Relaxed structures: Fm-3m Li2O(111) on R-3m B6O(0001)

3 cells of Li2O(111) on 1 of B6O(0001), with [11-2] along [11-20]; the film is strained by −3.9% and −3.9% in the plane and +2.1% along its normal. The learned potential PET-MAD placed the film on the substrate, for up to three pairs of terminations. DFT then relaxed up to 6 Å on each side of the interface, with the rest of the substrate held and the rest of the film rigid, and the same atoms of each slab alone.

The interface (48 B, 42 Li and 29 O atoms), relaxed in r2SCAN+rVV10:
119
Lattice="5.3727 0 0 -2.6864 4.6529 0 0 0 48" pbc="T T F"
B 1.869 1.081 6.855
B 3.5 1.081 6.854
B 2.687 2.494 6.855
O 0.001 3.103 7.6
B -1.255 2.378 7.808
B 1.258 2.377 7.813
B 0 4.554 7.809
B 1.257 0.728 8.47
B 4.118 0.726 8.467
B 2.686 3.203 8.47
O 0 0.001 8.76
B 2.688 0.533 9.502
B 1.805 2.062 9.502
B 3.569 2.062 9.501
B -0.89 2.588 10.81
B 0.89 2.588 10.81
B 0 4.13 10.81
O 0 0 11.641
B 0 1.472 11.867
B -1.412 3.917 11.867
B 1.412 3.917 11.867
B 2.686 0.079 12.514
B 1.412 2.287 12.514
B 3.961 2.287 12.514
O 2.686 1.551 12.74
B 0 2.074 13.571
B -0.89 3.616 13.571
B 0.89 3.616 13.571
B 0 1.028 14.896
B -1.796 4.139 14.896
B 1.796 4.139 14.896
O 2.686 1.551 15.727
B 1.412 0.815 15.954
B 3.961 0.815 15.954
B 2.686 3.023 15.954
B 0 1.63 16.6
B -1.275 3.838 16.6
B 1.275 3.838 16.6
O 0 3.102 16.827
B 0.886 0.512 17.652
B 4.482 0.511 17.654
B 2.685 3.624 17.657
B 1.793 1.032 18.976
B 3.569 1.03 18.979
B 2.682 2.568 18.982
O -0.006 3.089 19.767
B -1.27 2.358 20.039
B 1.259 2.363 20.038
B -0.01 4.551 20.028
B 1.262 0.723 20.678
B 4.095 0.719 20.683
B 2.686 3.171 20.694
O 2.68 4.639 20.918
B 2.672 0.565 21.647
B 1.847 2.018 21.668
B 3.532 2.016 21.674
Li -0.207 2.838 23.751
Li 2.486 4.373 23.816
Li 2.486 1.262 23.927
O 1.587 2.818 24.537
O 4.275 1.265 24.559
O -1.106 4.373 24.564
Li 0.667 1.276 25.207
Li 3.399 2.829 25.209
Li 0.688 4.347 25.21
Li 4.262 1.261 26.562
Li 1.586 2.807 26.566
Li -1.106 4.372 26.559
O 0.683 1.263 27.235
O 3.37 2.813 27.234
O 0.686 4.36 27.232
Li 2.475 1.259 27.913
Li -0.213 2.812 27.909
Li 2.476 4.363 27.91
Li 0.683 1.26 29.248
Li 3.37 2.812 29.248
Li 0.683 4.362 29.248
O 2.475 1.26 29.924
O -0.212 2.811 29.924
O 2.475 4.362 29.924
Li 4.265 1.26 30.603
Li 1.579 2.811 30.603
Li -1.108 4.362 30.603
Li 2.474 1.26 31.938
Li -0.212 2.812 31.938
Li 2.474 4.362 31.938
O 4.266 1.26 32.614
O 1.579 2.811 32.614
O -1.107 4.362 32.614
Li 0.683 1.26 33.293
Li 3.369 2.811 33.293
Li 0.683 4.362 33.293
Li 4.265 1.26 34.628
Li 1.579 2.812 34.628
Li -1.108 4.362 34.628
O 0.684 1.26 35.304
O 3.37 2.811 35.304
O 0.684 4.362 35.304
Li 2.474 1.26 35.983
Li -0.212 2.811 35.983
Li 2.474 4.362 35.983
Li 0.684 1.259 37.298
Li 3.37 2.81 37.298
Li 0.684 4.361 37.298
O 2.478 1.259 37.959
O -0.209 2.81 37.959
O 2.478 4.361 37.959
Li 4.265 1.259 38.639
Li 1.579 2.81 38.639
Li -1.108 4.361 38.639
Li 2.476 1.26 39.965
Li -0.21 2.811 39.965
Li 2.476 4.362 39.965
O 4.267 1.26 40.64
O 1.581 2.811 40.64
O -1.105 4.362 40.64
Li 0.683 1.259 41.299
Li 3.369 2.81 41.299
Li 0.683 4.361 41.299

The strained slab of Fm-3m Li2O(111) alone (42 Li and 21 O atoms), relaxed in r2SCAN+rVV10:
63
Lattice="5.3727 0 0 -2.6864 4.6529 0 0 0 30.72" pbc="T T F"
Li 2.434 1.224 6.642
Li -0.252 2.776 6.641
Li 2.434 4.327 6.642
O 4.225 1.225 7.3
O 1.539 2.776 7.299
O -1.148 4.327 7.3
Li 0.643 1.225 7.979
Li 3.329 2.776 7.979
Li 0.643 4.326 7.98
Li 4.225 1.226 9.313
Li 1.539 2.776 9.314
Li -1.147 4.328 9.313
O 0.643 1.226 9.989
O 3.33 2.776 9.989
O 0.643 4.327 9.989
Li 2.434 1.226 10.666
Li -0.253 2.777 10.666
Li 2.434 4.328 10.666
Li 0.643 1.227 11.991
Li 3.329 2.778 11.991
Li 0.643 4.329 11.991
O 2.435 1.226 12.667
O -0.252 2.777 12.667
O 2.435 4.328 12.667
Li 4.225 1.226 13.346
Li 1.538 2.777 13.346
Li -1.148 4.328 13.346
Li 2.434 1.227 14.681
Li -0.252 2.778 14.681
Li 2.434 4.329 14.681
O 4.225 1.226 15.357
O 1.539 2.777 15.357
O -1.147 4.328 15.357
Li 0.643 1.226 16.036
Li 3.329 2.777 16.036
Li 0.643 4.328 16.036
Li 4.225 1.227 17.371
Li 1.538 2.778 17.371
Li -1.148 4.329 17.371
O 0.644 1.226 18.047
O 3.33 2.777 18.047
O 0.644 4.328 18.047
Li 2.434 1.226 18.726
Li -0.253 2.777 18.726
Li 2.434 4.328 18.726
Li 0.643 1.226 20.041
Li 3.33 2.776 20.041
Li 0.643 4.327 20.041
O 2.438 1.225 20.703
O -0.249 2.776 20.703
O 2.437 4.327 20.703
Li 4.225 1.225 21.382
Li 1.538 2.776 21.382
Li -1.148 4.327 21.382
Li 2.436 1.227 22.708
Li -0.251 2.778 22.708
Li 2.436 4.329 22.708
O 4.227 1.227 23.384
O 1.541 2.778 23.384
O -1.146 4.329 23.384
Li 0.643 1.226 24.043
Li 3.329 2.777 24.043
Li 0.643 4.328 24.043
